Relaxed structures from a DFT study of the aqueous oxidation of the Ge-H bond of GeF3-H by HO2⁻; 3 further explicit waters, multistep oxidation

They can include metastable forms and fragments. Learned potentials proposed many of the starting structures.

The reactants' complex (3 F, 1 Ge, 8 H and 5 O atoms, charge -1, singlet), relaxed in B3LYP-D4 in a continuum of water:
17
pbc="F F F"
F -0.978 -1.451 1.338
Ge -1.656 -1.331 -0.275
F -2.616 0.127 -0.161
F -2.868 -2.587 -0.26
H -0.665 -1.372 -1.412
O 1.144 1.32 1.314
O 0.265 0.966 2.433
O -0.315 2.073 -0.686
O 2.138 -0.817 0.218
O 1.198 0.258 -2.214
H -0.166 0.148 2.128
H 0.216 1.791 0.143
H 0.604 0.918 -1.79
H 1.595 -1.571 0.489
H 1.741 -0.012 0.705
H 1.579 -0.214 -1.439
H -1.217 1.754 -0.534

The products' complex (3 F, 1 Ge, 8 H and 5 O atoms, charge -1, singlet), relaxed in B3LYP-D4 in a continuum of water:
17
pbc="F F F"
F 1.331 -0.104 -0.912
Ge 0.823 -1.635 0.009
F 0.394 -3.25 0.778
F 2.296 -2.404 -0.647
H -1.182 -2.475 -0.785
O -2.4 0.493 -0.639
O -0.681 -1.667 -0.985
O 0.923 -0.873 1.608
O 0.882 1.869 1.807
O -0.175 2.16 -0.717
H -2.972 0.544 -1.42
H 0.988 0.115 1.59
H -1.053 1.713 -0.687
H -1.833 -0.3 -0.789
H 0.426 1.422 -0.949
H 1.756 2.289 1.799
H 0.477 2.106 0.937

An intermediate (3 F, 1 Ge, 8 H and 5 O atoms, charge -1, singlet), relaxed in B3LYP-D4 in a continuum of water:
17
pbc="F F F"
F 1.497 0.876 1.635
Ge 1.975 1.016 -0.222
F 2.426 1.004 -2.024
F 2.486 -0.697 -0.114
H 2.963 2.126 0.117
O -0.891 0.304 2.568
O -1.619 0.699 1.385
O -2.194 -1.603 0.16
O -0.811 -0.903 -2.091
O 0.248 1.202 -0.678
H -1.686 -1.466 -0.681
H -1.861 -0.184 0.973
H 0.048 0.473 2.29
H -0.364 -0.13 -1.665
H -0.09 -1.502 -2.34
H -0.359 1.143 0.094
H -1.768 -2.358 0.594

An intermediate (3 F, 1 Ge, 8 H and 5 O atoms, charge -1, singlet), relaxed in B3LYP-D4 in a continuum of water:
17
pbc="F F F"
F 1.687 0.848 0.151
Ge 1.747 0.508 -1.595
F 2.348 -1.15 -1.831
F 3.459 1.144 -1.694
H 1.151 1.451 -2.625
O -0.05 -0.4 -1.47
O -1.137 0.575 -1.432
O -1.608 -0.486 2.393
O -0.526 -2.04 0.467
O -1.039 1.685 0.904
H -1.077 1.254 -0.025
H -0.929 -1.529 1.221
H -2.571 -0.577 2.448
H 0.293 -2.421 0.822
H -0.207 -1.035 -0.683
H -1.453 0.366 1.897
H -0.088 1.807 1.051

An intermediate (3 F, 1 Ge, 8 H and 5 O atoms, charge -1, singlet), relaxed in B3LYP-D4 in a continuum of water:
17
pbc="F F F"
F 1.131 -0.015 1.741
Ge 1.311 -1.422 0.626
F 0.219 -2.388 1.752
F 2.298 -0.266 -0.51
H 2.514 -2.341 0.808
O 0.143 -1.412 -0.792
O -1.099 -2.123 -0.627
O -2.61 -0.07 0.209
O -0.705 1.829 0.655
O 0.94 1.813 -1.578
H -1.709 -1.391 -0.324
H -3.21 0.243 -0.485
H -1.956 0.667 0.339
H -0.114 1.301 1.224
H -0.183 1.917 -0.178
H 1.5 1.08 -1.234
H 1.531 2.58 -1.626

An intermediate (3 F, 1 Ge, 8 H and 5 O atoms, charge -1, singlet), relaxed in B3LYP-D4 in a continuum of water:
17
pbc="F F F"
F -1.674 2.431 1.351
Ge -0.181 1.633 0.616
F -1.072 1.286 -0.941
F 0.362 3.243 -0.132
H 0.762 1.74 1.827
O -0.815 -0.153 1.081
O -0.146 -0.648 2.258
O 1.471 0.758 -0.456
O 0.913 -1.188 -2.166
O -1.084 -2.181 -0.638
H -0.756 -0.4 2.974
H 1.25 0.034 -1.119
H -0.853 -2.998 -0.17
H 2.124 0.375 0.152
H 0.53 -0.843 -2.987
H -0.994 -1.455 0.04
H 0.162 -1.633 -1.692

An intermediate (3 F, 1 Ge, 8 H and 5 O atoms, charge -1, singlet), relaxed in B3LYP-D4 in a continuum of water:
17
pbc="F F F"
F 1.105 -0.238 1.314
Ge -0.065 1.302 1.362
F 0.033 1.232 3.229
F -1.339 2.689 1.501
H 1.136 2.266 1.208
O -0.163 1.314 -0.617
O -1.253 0.493 -1.142
O 0.022 -1.297 -2.289
O 1.855 -1.729 -0.653
O -1.483 0.058 1.342
H -1.621 0.129 -0.273
H -0.518 -2.1 -2.393
H 0.819 -1.517 -1.626
H 2.707 -1.401 -0.982
H 1.61 -1.136 0.113
H -0.578 -0.551 -1.811
H -2.267 0.487 1.718
